Relaxed crystal structures

Ge2As2O7 (P-1), relaxed in HSE06:
{"group": "P-1", "cell": {"a": 7.388, "b": 7.989, "c": 14.044, "alpha": 83.34, "beta": 99.35, "gamma": 101.27}, "sites": [["Ge", "2i", -0.0189, -0.0554, 0.3552], ["Ge", "2i", 0.2331, 0.7166, 0.8994], ["Ge", "2i", 0.2861, 0.5676, 0.7179], ["Ge", "2i", 0.3262, 0.8548, 0.1], ["As", "2i", 0.0813, 0.3199, 0.87], ["As", "2i", 0.0207, 0.7054, 0.547], ["As", "2i", 0.1709, 0.1476, 0.1835], ["As", "2i", 0.4784, 0.25, 0.6938], ["O", "2i", -0.009, 0.1638, 0.361], ["O", "2i", 0.0478, 0.8281, 0.8835], ["O", "2i", 0.0837, 0.4347, 0.7514], ["O", "2i", 0.2391, 0.1838, 0.6481], ["O", "2i", 0.1743, 0.4999, 0.9381], ["O", "2i", 0.1586, 0.6767, 0.1308], ["O", "2i", 0.0918, -0.0522, 0.2539], ["O", "2i", 0.113, 0.8663, 0.4605], ["O", "2i", 0.2367, 0.0437, 0.0933], ["O", "2i", 0.2405, 0.6523, 0.5978], ["O", "2i", 0.3893, 0.8225, -0.0101], ["O", "2i", 0.3471, 0.7308, 0.7973], ["O", "2i", 0.4705, 0.4585, 0.7237], ["O", "2i", 0.475, 0.1438, 0.8123]]}

Ge2As2O7 (C2/c), relaxed in HSE06:
{"group": "C2/c", "cell": {"a": 11.723, "b": 8.681, "c": 8.987, "beta": 95.67}, "sites": [["Ge", "8f", 0.363, 0.2807, 0.226], ["As", "8f", 0.2566, 0.002, 0.0355], ["O", "8f", 0.2662, 0.1273, 0.1948], ["O", "8f", 0.1425, 0.0995, -0.07], ["O", "8f", 0.1659, -0.135, 0.1064], ["O", "4e", 0, 0.7011, 0.25]]}
